Relaxed structures from a DFT study of RuCp2 adsorbed on bare RuAl(110)

They can include metastable forms and reference structures, such as a clean host or a free molecule. Learned potentials proposed many of the starting structures, and made any amorphous part.

A slab (Al32C10H10Ru33), relaxed in r2SCAN+rVV10 with the first 32 atoms held:
85
Lattice="11.9071 0 0 -5.9535 8.4196 0 0 0 27" pbc="T T F"
Al 1.488 0 5
Al 4.465 0 5
Al 7.442 0 5
Al 10.419 0 5
Ru 0 2.105 5
Ru 2.977 2.105 5
Ru 5.954 2.105 5
Ru 8.93 2.105 5
Al -1.488 4.21 5
Al 1.488 4.21 5
Al 4.465 4.21 5
Al 7.442 4.21 5
Ru -2.977 6.315 5
Ru 0 6.315 5
Ru 2.977 6.315 5
Ru 5.954 6.315 5
Ru 0 0 7.105
Ru 2.977 0 7.105
Ru 5.954 0 7.105
Ru 8.93 0 7.105
Al -1.488 2.105 7.105
Al 1.488 2.105 7.105
Al 4.465 2.105 7.105
Al 7.442 2.105 7.105
Ru -2.977 4.21 7.105
Ru 0 4.21 7.105
Ru 2.977 4.21 7.105
Ru 5.954 4.21 7.105
Al -4.465 6.315 7.105
Al -1.488 6.315 7.105
Al 1.488 6.315 7.105
Al 4.465 6.315 7.105
Al 1.481 0.002 9.21
Al 4.465 0 9.187
Al 7.45 0.001 9.211
Al 10.419 0.002 9.225
Ru 0.005 2.103 9.185
Ru 2.979 2.102 9.193
Ru 5.952 2.101 9.194
Ru 8.924 2.103 9.185
Al -1.487 4.213 9.185
Al 1.491 4.213 9.182
Al 4.465 4.213 9.187
Al 7.439 4.213 9.182
Ru -2.975 6.319 9.194
Ru -0.001 6.32 9.193
Ru 2.972 6.325 9.19
Ru 5.959 6.326 9.19
Al -1.489 2.15 11.218
Al 4.467 6.258 11.237
Ru 5.937 0.001 11.285
Al 1.479 2.084 11.279
Al 4.464 2.111 11.298
Al 7.455 2.087 11.283
Ru -2.987 4.224 11.278
Ru 0.013 4.222 11.284
Ru 2.957 4.195 11.285
Ru 5.97 4.192 11.28
Al -4.472 6.327 11.288
Al -1.487 6.312 11.295
Al 1.494 6.331 11.284
Ru -2.96 8.418 11.285
Ru 3.008 8.41 11.374
Ru 5.925 8.41 11.373
H -0.101 0.665 13.29
H 9.03 0.65 13.286
C 3.744 8.268 13.689
C 5.194 8.279 13.695
C 3.316 7.264 14.616
C 5.63 7.28 14.624
H 2.289 6.999 14.816
H 6.66 7.03 14.831
C 4.476 6.65 15.173
Ru 10.411 0.378 15.674
H -0.154 2.965 15.704
H 9.064 2.962 15.674
H 4.479 5.841 15.887
C -0.791 2.34 16.311
C 9.689 2.338 16.295
C -0.357 1.355 17.25
C 9.237 1.352 17.224
H 8.208 1.11 17.441
H 0.667 1.115 17.49
C 10.388 0.742 17.815
H 4.427 8.382 18.56

A slab (Al32C10H10Ru33), relaxed in r2SCAN+rVV10 with the first 32 atoms held:
85
Lattice="11.9071 0 0 -5.9535 8.4196 0 0 0 27" pbc="T T F"
Al 1.488 0 5
Al 4.465 0 5
Al 7.442 0 5
Al 10.419 0 5
Ru 0 2.105 5
Ru 2.977 2.105 5
Ru 5.954 2.105 5
Ru 8.93 2.105 5
Al -1.488 4.21 5
Al 1.488 4.21 5
Al 4.465 4.21 5
Al 7.442 4.21 5
Ru -2.977 6.315 5
Ru 0 6.315 5
Ru 2.977 6.315 5
Ru 5.954 6.315 5
Ru 0 0 7.105
Ru 2.977 0 7.105
Ru 5.954 0 7.105
Ru 8.93 0 7.105
Al -1.488 2.105 7.105
Al 1.488 2.105 7.105
Al 4.465 2.105 7.105
Al 7.442 2.105 7.105
Ru -2.977 4.21 7.105
Ru 0 4.21 7.105
Ru 2.977 4.21 7.105
Ru 5.954 4.21 7.105
Al -4.465 6.315 7.105
Al -1.488 6.315 7.105
Al 1.488 6.315 7.105
Al 4.465 6.315 7.105
Al 1.488 0 9.183
Al 4.464 0 9.183
Al 7.443 0.001 9.183
Al 10.42 0 9.185
Ru -0.002 2.111 9.19
Ru 2.972 2.11 9.187
Ru 5.959 2.111 9.188
Ru 8.934 2.111 9.19
Al -1.488 4.211 9.185
Al 1.501 4.209 9.214
Al 4.465 4.21 9.229
Al 7.43 4.209 9.213
Ru -2.976 6.309 9.193
Ru -0.001 6.31 9.193
Ru 2.97 6.308 9.187
Ru 5.96 6.308 9.187
Al 4.465 2.074 11.228
Al 4.465 6.352 11.212
Ru 0.014 0.006 11.285
Ru 8.922 0.007 11.28
Al 1.486 2.116 11.272
Al 7.446 2.111 11.273
Al 10.42 2.095 11.293
Ru -2.96 4.208 11.284
Ru -0.016 4.211 11.285
Al -1.489 6.321 11.294
Al 1.492 6.308 11.285
Al 7.44 6.305 11.28
Ru -2.987 8.412 11.282
Ru 0.006 8.411 11.275
Ru 2.992 4.209 11.374
Ru 5.939 4.207 11.374
H 4.48 6.026 13.83
C 4.477 4.948 13.889
C 3.307 4.113 14.002
C 5.643 4.105 13.987
H 6.67 4.442 14.014
H 2.283 4.457 14.038
C 3.757 2.765 14.234
C 5.186 2.76 14.225
H 3.12 1.9 14.34
H 5.819 1.89 14.321
Ru 4.49 4.001 15.858
H 4.538 6.538 17.315
H 6.698 4.938 17.518
C 4.524 5.471 17.472
C 5.668 4.623 17.58
C 3.359 4.655 17.6
H 2.337 4.997 17.554
C 3.782 3.303 17.791
C 5.211 3.284 17.78
H 3.137 2.449 17.922
H 5.836 2.413 17.9

A slab (Al32C10H10Ru33), relaxed in r2SCAN+rVV10 with the first 32 atoms held:
85
Lattice="11.9071 0 0 -5.9535 8.4196 0 0 0 27" pbc="T T F"
Al 1.488 0 5
Al 4.465 0 5
Al 7.442 0 5
Al 10.419 0 5
Ru 0 2.105 5
Ru 2.977 2.105 5
Ru 5.954 2.105 5
Ru 8.93 2.105 5
Al -1.488 4.21 5
Al 1.488 4.21 5
Al 4.465 4.21 5
Al 7.442 4.21 5
Ru -2.977 6.315 5
Ru 0 6.315 5
Ru 2.977 6.315 5
Ru 5.954 6.315 5
Ru 0 0 7.105
Ru 2.977 0 7.105
Ru 5.954 0 7.105
Ru 8.93 0 7.105
Al -1.488 2.105 7.105
Al 1.488 2.105 7.105
Al 4.465 2.105 7.105
Al 7.442 2.105 7.105
Ru -2.977 4.21 7.105
Ru 0 4.21 7.105
Ru 2.977 4.21 7.105
Ru 5.954 4.21 7.105
Al -4.465 6.315 7.105
Al -1.488 6.315 7.105
Al 1.488 6.315 7.105
Al 4.465 6.315 7.105
Ru -0.002 2.109 9.194
Ru 2.972 2.107 9.186
Ru 5.959 2.108 9.186
Ru 8.932 2.109 9.194
Al -1.488 4.21 9.188
Al 1.497 4.208 9.211
Al 4.465 4.207 9.224
Al 7.432 4.209 9.212
Ru -2.975 6.309 9.193
Ru -0.002 6.31 9.193
Ru 2.971 6.305 9.189
Ru 5.959 6.305 9.188
Al -4.467 8.417 9.182
Al -1.49 8.417 9.186
Al 1.49 8.417 9.182
Al 4.466 8.418 9.186
Al 4.465 2.059 11.222
Al 4.464 6.373 11.23
Ru 0.019 0.017 11.284
Ru 8.915 0.019 11.279
Al 1.498 2.127 11.28
Al 7.43 2.124 11.284
Al 10.42 2.102 11.297
Ru -2.961 4.211 11.285
Ru -0.016 4.213 11.286
Al -1.49 6.32 11.296
Al 1.496 6.303 11.284
Al 7.435 6.299 11.281
Ru -2.992 8.408 11.284
Ru 0.012 8.406 11.278
Ru 3.008 4.218 11.372
Ru 5.921 4.217 11.373
H 3.073 3.581 13.352
H 5.839 3.563 13.356
C 3.736 4.397 13.713
C 5.186 4.386 13.717
C 3.309 5.485 14.541
C 5.624 5.467 14.549
H 6.653 5.736 14.729
H 2.283 5.77 14.715
C 4.47 6.149 15.034
Ru 4.451 4.064 15.745
H 4.475 7.025 15.664
H 5.724 1.457 16.026
H 3.035 1.535 16.056
C 3.692 2.204 16.591
C 5.119 2.163 16.575
C 5.603 3.231 17.391
C 3.29 3.298 17.417
H 6.638 3.465 17.581
H 2.274 3.592 17.629
C 4.471 3.934 17.911
H 4.503 4.79 18.567

A slab (Al32C10H10Ru33), relaxed in r2SCAN+rVV10 with the first 32 atoms held:
85
Lattice="11.9071 0 0 -5.9535 8.4196 0 0 0 27" pbc="T T F"
Al 1.488 0 5
Al 4.465 0 5
Al 7.442 0 5
Al 10.419 0 5
Ru 0 2.105 5
Ru 2.977 2.105 5
Ru 5.954 2.105 5
Ru 8.93 2.105 5
Al -1.488 4.21 5
Al 1.488 4.21 5
Al 4.465 4.21 5
Al 7.442 4.21 5
Ru -2.977 6.315 5
Ru 0 6.315 5
Ru 2.977 6.315 5
Ru 5.954 6.315 5
Ru 0 0 7.105
Ru 2.977 0 7.105
Ru 5.954 0 7.105
Ru 8.93 0 7.105
Al -1.488 2.105 7.105
Al 1.488 2.105 7.105
Al 4.465 2.105 7.105
Al 7.442 2.105 7.105
Ru -2.977 4.21 7.105
Ru 0 4.21 7.105
Ru 2.977 4.21 7.105
Ru 5.954 4.21 7.105
Al -4.465 6.315 7.105
Al -1.488 6.315 7.105
Al 1.488 6.315 7.105
Al 4.465 6.315 7.105
Al 1.479 0.002 9.212
Al 4.465 0 9.188
Al 7.452 0.001 9.213
Al 10.419 0.002 9.224
Ru 0.005 2.102 9.187
Ru 2.979 2.101 9.193
Ru 5.952 2.101 9.194
Ru 8.925 2.101 9.187
Al -1.488 4.212 9.187
Al 1.49 4.212 9.182
Al 4.465 4.211 9.186
Al 7.441 4.212 9.182
Ru -2.975 6.32 9.193
Ru -0.002 6.32 9.193
Ru 2.971 6.323 9.187
Ru 5.959 6.324 9.188
Al -1.49 2.151 11.224
Al 4.466 6.256 11.226
Al 1.479 2.082 11.28
Al 4.464 2.107 11.297
Al 7.454 2.086 11.284
Ru 0.016 4.221 11.284
Ru 2.959 4.192 11.284
Ru 5.968 4.19 11.279
Ru 8.918 4.224 11.279
Al -4.473 6.326 11.283
Al -1.487 6.309 11.296
Al 1.494 6.33 11.278
Ru -2.961 8.415 11.286
Ru -0.016 8.418 11.286
Ru 3.011 8.412 11.372
Ru 5.921 8.413 11.373
H -0.109 0.632 13.4
H 9.038 0.622 13.392
C 3.742 8.215 13.727
C 5.192 8.222 13.734
C 3.312 7.085 14.497
C 5.626 7.096 14.506
H 2.285 6.794 14.655
H 6.655 6.814 14.672
C 4.471 6.391 14.952
H 4.472 5.48 15.532
Ru 10.411 0.01 15.78
H -0.224 2.597 16.223
H 8.993 2.514 16.256
C 9.652 1.813 16.743
C -0.828 1.856 16.726
C -0.341 0.739 17.471
C 9.254 0.668 17.499
H 0.696 0.496 17.642
H 8.239 0.36 17.695
C 10.437 0.003 17.948
H 4.518 7.526 18.547

A slab (Al32C10H10Ru33), relaxed in r2SCAN+rVV10 with the first 32 atoms held:
85
Lattice="11.9071 0 0 -5.9535 8.4196 0 0 0 27" pbc="T T F"
Al 1.488 0 5
Al 4.465 0 5
Al 7.442 0 5
Al 10.419 0 5
Ru 0 2.105 5
Ru 2.977 2.105 5
Ru 5.954 2.105 5
Ru 8.93 2.105 5
Al -1.488 4.21 5
Al 1.488 4.21 5
Al 4.465 4.21 5
Al 7.442 4.21 5
Ru -2.977 6.315 5
Ru 0 6.315 5
Ru 2.977 6.315 5
Ru 5.954 6.315 5
Ru 0 0 7.105
Ru 2.977 0 7.105
Ru 5.954 0 7.105
Ru 8.93 0 7.105
Al -1.488 2.105 7.105
Al 1.488 2.105 7.105
Al 4.465 2.105 7.105
Al 7.442 2.105 7.105
Ru -2.977 4.21 7.105
Ru 0 4.21 7.105
Ru 2.977 4.21 7.105
Ru 5.954 4.21 7.105
Al -4.465 6.315 7.105
Al -1.488 6.315 7.105
Al 1.488 6.315 7.105
Al 4.465 6.315 7.105
Al 7.441 0.017 9.217
Al 10.414 0.01 9.242
Ru 0.012 2.108 9.166
Ru 2.987 2.106 9.186
Ru 5.936 2.114 9.19
Ru 8.93 2.101 9.179
Al -1.502 4.216 9.179
Al 1.523 4.227 9.244
Al 4.433 4.222 9.204
Al 7.446 4.207 9.202
Ru -2.972 6.304 9.172
Ru 0.015 6.306 9.207
Ru 2.972 6.348 9.226
Ru 5.946 6.315 9.2
Al -4.443 8.406 9.161
Al -1.489 8.411 9.184
Al -1.451 2.132 11.18
Al 1.497 2.085 11.171
Al 7.438 6.244 11.239
Ru 5.905 0.029 11.272
Al 4.395 2.091 11.299
Al 7.443 2.098 11.252
Ru 5.921 4.145 11.267
Ru -2.965 4.205 11.293
Al -1.485 6.31 11.269
Al 4.484 6.259 11.278
Al 1.501 6.373 11.334
Ru -3.017 8.37 11.306
Ru 8.937 0.013 11.411
Ru 0.009 4.207 11.357
Ru -5.939 8.405 11.411
Ru 2.934 4.21 11.552
H 1.507 0.46 12.335
H 0.135 3.772 13.112
C 1.192 4.36 13.106
C 4.981 7.923 13.143
H 9.214 1.028 13.242
C 2.342 3.528 13.485
H 2.215 2.456 13.641
Ru 3.283 6.36 13.604
C 9.718 0.13 13.653
C 1.23 5.555 14.006
H 0.379 6.215 14.113
H 6.21 6.315 14.109
C 5.359 6.978 14.164
C 3.062 4.292 14.513
H 3.916 3.889 15.043
C 2.188 5.297 15.032
C 3.464 8.059 14.956
C 4.467 7.09 15.271
H 2.664 8.399 15.597
H 2.225 5.76 16.009
H 4.541 6.535 16.195

A slab (Al32C10H10Ru33), relaxed in rev-vdW-DF2 with the first 32 atoms held:
85
Lattice="11.9714 0 0 -5.9857 8.465 0 0 0 27.1458" pbc="T T F"
Al 1.496 0 5.027
Al 4.489 0 5.027
Al 7.482 0 5.027
Al 10.475 0 5.027
Ru 0 2.116 5.027
Ru 2.993 2.116 5.027
Ru 5.986 2.116 5.027
Ru 8.978 2.116 5.027
Al -1.496 4.233 5.027
Al 1.496 4.233 5.027
Al 4.489 4.233 5.027
Al 7.482 4.233 5.027
Ru -2.993 6.349 5.027
Ru 0 6.349 5.027
Ru 2.993 6.349 5.027
Ru 5.986 6.349 5.027
Ru 0 0 7.143
Ru 2.993 0 7.143
Ru 5.986 0 7.143
Ru 8.978 0 7.143
Al -1.496 2.116 7.143
Al 1.496 2.116 7.143
Al 4.489 2.116 7.143
Al 7.482 2.116 7.143
Ru -2.993 4.233 7.143
Ru 0 4.233 7.143
Ru 2.993 4.233 7.143
Ru 5.986 4.233 7.143
Al -4.489 6.349 7.143
Al -1.496 6.349 7.143
Al 1.496 6.349 7.143
Al 4.489 6.349 7.143
Ru -0.002 2.12 9.243
Ru 2.987 2.119 9.233
Ru 5.992 2.119 9.233
Ru 8.981 2.122 9.243
Al -1.496 4.233 9.228
Ru -2.991 6.343 9.242
Ru -0.001 6.344 9.243
Ru 2.987 6.337 9.239
Ru 5.991 6.337 9.238
Al -4.491 8.462 9.224
Al -1.497 8.462 9.229
Al 1.499 8.462 9.223
Al 4.49 8.462 9.231
Al 1.506 4.231 9.255
Al 4.489 4.231 9.269
Al 7.472 4.232 9.255
Ru 0.023 0.02 11.326
Ru 8.958 0.022 11.321
Al 4.489 2.069 11.293
Ru -2.972 4.236 11.327
Ru -0.021 4.236 11.328
Al 4.488 6.415 11.315
Ru -3.01 8.454 11.326
Ru 0.015 8.453 11.32
Al 1.508 2.142 11.361
Al 7.47 2.14 11.363
Al 10.476 2.109 11.383
Ru 3.024 4.248 11.418
Ru 5.954 4.248 11.419
Al 1.504 6.337 11.371
Al 7.475 6.334 11.366
Al -1.497 6.359 11.379
H 3.084 3.594 13.326
H 5.879 3.557 13.314
C 3.766 4.398 13.73
C 5.223 4.38 13.722
C 3.35 5.381 14.694
C 5.674 5.351 14.684
H 6.714 5.592 14.89
H 2.319 5.651 14.91
C 4.523 5.974 15.261
H 5.594 1.097 15.515
Ru 4.497 3.805 15.698
H 2.912 1.341 15.754
H 4.537 6.77 16.001
C 5.075 1.76 16.205
C 3.653 1.889 16.332
C 5.688 2.668 17.13
H 6.756 2.804 17.279
C 3.384 2.877 17.334
H 2.4 3.199 17.664
C 4.642 3.36 17.828
H 4.779 4.11 18.603

A slab (Al32C10H10Ru33), relaxed in vdW-DF2 with the first 32 atoms held:
85
Lattice="12.2309 0 0 -6.1155 8.6486 0 0 0 27.7344" pbc="T T F"
Al 1.528 0 5.136
Al 4.586 0 5.136
Al 7.644 0 5.136
Al 10.702 0 5.136
Ru 0 2.162 5.136
Ru 3.058 2.162 5.136
Ru 6.116 2.162 5.136
Ru 9.173 2.162 5.136
Al -1.529 4.324 5.136
Al 1.529 4.324 5.136
Al 4.586 4.324 5.136
Al 7.644 4.324 5.136
Ru -3.058 6.487 5.136
Ru 0 6.487 5.136
Ru 3.058 6.487 5.136
Ru 6.116 6.487 5.136
Ru 0 0 7.298
Ru 3.058 0 7.298
Ru 6.116 0 7.298
Ru 9.173 0 7.298
Al -1.528 2.162 7.298
Al 1.529 2.162 7.298
Al 4.586 2.162 7.298
Al 7.644 2.162 7.298
Ru -3.058 4.324 7.298
Ru 0 4.324 7.298
Ru 3.058 4.324 7.298
Ru 6.116 4.324 7.298
Al -4.586 6.487 7.298
Al -1.528 6.487 7.298
Al 1.529 6.487 7.298
Al 4.586 6.487 7.298
Al 1.53 0.001 9.429
Al 4.587 0 9.433
Al 7.643 0.001 9.429
Al 10.702 0.002 9.43
Ru 0 2.165 9.439
Ru 3.056 2.165 9.436
Ru 6.118 2.166 9.436
Ru 9.173 2.164 9.439
Al -1.53 4.324 9.432
Al 1.534 4.324 9.443
Al 4.584 4.325 9.435
Al 7.641 4.325 9.441
Ru -3.057 6.485 9.439
Ru -0.001 6.484 9.438
Ru 3.055 6.486 9.435
Ru 6.118 6.486 9.434
Ru 0.006 0.008 11.58
Ru 9.167 0.009 11.576
Al 4.589 2.132 11.586
Al -1.53 2.163 11.615
Al 1.531 2.169 11.608
Al 7.64 2.171 11.613
Ru -3.052 4.327 11.583
Ru -0.007 4.326 11.581
Ru 3.075 4.319 11.602
Ru 6.099 4.322 11.591
Al -1.528 6.493 11.619
Al 1.534 6.479 11.605
Al 4.586 6.512 11.577
Al 7.639 6.479 11.608
Ru -3.068 8.642 11.582
Ru 0.01 8.641 11.581
H 3.039 3.657 14.653
H 5.752 3.655 14.716
C 3.672 4.509 14.85
C 5.113 4.508 14.89
C 3.223 5.842 15.155
C 5.548 5.839 15.212
H 2.196 6.171 15.185
H 6.572 6.168 15.29
C 4.382 6.663 15.369
H 4.378 7.719 15.589
Ru 4.342 5.044 16.94
H 5.596 2.763 18.397
H 2.896 2.851 18.356
C 4.988 3.635 18.572
C 3.553 3.682 18.55
C 3.148 5.028 18.847
C 5.471 4.952 18.883
H 2.133 5.383 18.918
H 6.505 5.24 18.985
C 4.334 5.812 19.053
H 4.364 6.86 19.306

A slab (Al32C10H10Ru33), relaxed in rev-vdW-DF2 with the first 32 atoms held:
85
Lattice="11.9714 0 0 -5.9857 8.465 0 0 0 27.1458" pbc="T T F"
Al 1.496 0 5.027
Al 4.489 0 5.027
Al 7.482 0 5.027
Al 10.475 0 5.027
Ru 0 2.116 5.027
Ru 2.993 2.116 5.027
Ru 5.986 2.116 5.027
Ru 8.978 2.116 5.027
Al -1.496 4.233 5.027
Al 1.496 4.233 5.027
Al 4.489 4.233 5.027
Al 7.482 4.233 5.027
Ru -2.993 6.349 5.027
Ru 0 6.349 5.027
Ru 2.993 6.349 5.027
Ru 5.986 6.349 5.027
Ru 0 0 7.143
Ru 2.993 0 7.143
Ru 5.986 0 7.143
Ru 8.978 0 7.143
Al -1.496 2.116 7.143
Al 1.496 2.116 7.143
Al 4.489 2.116 7.143
Al 7.482 2.116 7.143
Ru -2.993 4.233 7.143
Ru 0 4.233 7.143
Ru 2.993 4.233 7.143
Ru 5.986 4.233 7.143
Al -4.489 6.349 7.143
Al -1.496 6.349 7.143
Al 1.496 6.349 7.143
Al 4.489 6.349 7.143
Ru 0.012 2.117 9.21
Ru 3.007 2.119 9.232
Ru 5.969 2.126 9.239
Ru 8.977 2.108 9.228
Al -1.503 4.237 9.225
Al 7.487 4.228 9.24
Ru -2.987 6.338 9.221
Ru 5.98 6.347 9.246
Al -4.472 8.451 9.211
Al -1.498 8.456 9.228
Al 7.481 0.015 9.263
Al 10.475 0.009 9.288
Al 4.451 4.247 9.255
Al 1.529 4.251 9.29
Ru 0.013 6.339 9.256
Ru 2.988 6.381 9.274
Al 1.502 2.09 11.229
Ru 5.929 0.027 11.317
Al -1.455 2.142 11.254
Al 7.485 2.096 11.338
Ru -2.984 4.218 11.328
Ru 5.964 4.159 11.308
Al 4.515 6.275 11.346
Al 7.479 6.277 11.32
Ru -3.03 8.412 11.348
Ru 8.99 0.005 11.448
Al 4.414 2.108 11.385
Ru 0.015 4.227 11.404
Al -1.494 6.337 11.356
Al 1.503 6.417 11.411
Ru 5.994 8.446 11.465
Ru 2.932 4.235 11.603
H 1.518 0.444 12.392
H 0.171 3.761 13.183
C 1.219 4.357 13.174
C 5.017 7.955 13.21
H 9.298 1.041 13.317
C 2.384 3.535 13.552
C 9.785 0.125 13.719
H 2.271 2.453 13.709
Ru 3.306 6.381 13.67
C 1.25 5.559 14.073
H 0.387 6.216 14.184
H 6.248 6.331 14.177
C 5.391 7 14.231
C 3.102 4.31 14.579
C 3.488 8.088 15.022
H 3.966 3.912 15.113
C 2.215 5.311 15.103
C 4.492 7.112 15.339
H 2.685 8.436 15.669
H 2.24 5.769 16.092
H 4.568 6.556 16.272

A slab (Al32C10H10Ru33), relaxed in vdW-DF2 with the first 32 atoms held:
85
Lattice="12.2309 0 0 -6.1155 8.6486 0 0 0 27.7344" pbc="T T F"
Al 1.528 0 5.136
Al 4.586 0 5.136
Al 7.644 0 5.136
Al 10.702 0 5.136
Ru 0 2.162 5.136
Ru 3.058 2.162 5.136
Ru 6.116 2.162 5.136
Ru 9.173 2.162 5.136
Al -1.529 4.324 5.136
Al 1.529 4.324 5.136
Al 4.586 4.324 5.136
Al 7.644 4.324 5.136
Ru -3.058 6.487 5.136
Ru 0 6.487 5.136
Ru 3.058 6.487 5.136
Ru 6.116 6.487 5.136
Ru 0 0 7.298
Ru 3.058 0 7.298
Ru 6.116 0 7.298
Ru 9.173 0 7.298
Al -1.528 2.162 7.298
Al 1.529 2.162 7.298
Al 4.586 2.162 7.298
Al 7.644 2.162 7.298
Ru -3.058 4.324 7.298
Ru 0 4.324 7.298
Ru 3.058 4.324 7.298
Ru 6.116 4.324 7.298
Al -4.586 6.487 7.298
Al -1.528 6.487 7.298
Al 1.529 6.487 7.298
Al 4.586 6.487 7.298
Ru 0.003 2.165 9.418
Ru 3.073 2.173 9.438
Ru 6.108 2.165 9.428
Ru 9.166 2.166 9.408
Al -1.522 4.333 9.436
Al 4.564 4.327 9.447
Al 7.639 4.33 9.421
Ru -3.055 6.479 9.421
Al -4.572 8.647 9.418
Al -1.529 8.643 9.427
Al 7.652 0.004 9.454
Al 10.696 0.012 9.484
Al 1.556 4.332 9.522
Ru 0.018 6.474 9.452
Ru 3.058 6.49 9.458
Ru 6.107 6.503 9.453
Al 1.527 2.152 11.457
Al 10.677 2.171 11.48
Ru 6.071 0.007 11.559
Al 4.551 2.138 11.609
Al 7.673 2.121 11.576
Ru 6.125 4.237 11.55
Ru 9.154 4.324 11.561
Al 4.603 6.35 11.573
Al 7.629 6.445 11.551
Al -1.534 6.478 11.595
Al 1.533 6.484 11.636
Ru -3.085 8.601 11.607
Ru -0.02 4.317 11.662
Ru 3.026 8.607 11.663
Ru 12.202 0.022 11.779
Ru 3.028 4.283 11.851
H 1.54 0.534 12.607
C 5.238 8.234 13.671
Ru 3.349 6.856 13.791
H -0.15 3.35 13.854
C 2.089 3.721 13.955
C 0.654 4.07 13.987
H 9.889 1.261 14.111
H 2.392 2.687 14.076
H 6.257 6.313 14.32
C 10.307 0.307 14.392
C 5.506 7.063 14.515
C 2.769 4.74 14.747
C 0.503 5.267 14.702
H -0.435 5.769 14.895
H 3.699 4.519 15.248
C 1.781 5.696 15.186
C 3.85 8.267 15.59
C 4.677 7.103 15.675
H 1.88 6.37 16.023
H 3.113 8.582 16.313
H 4.662 6.373 16.47
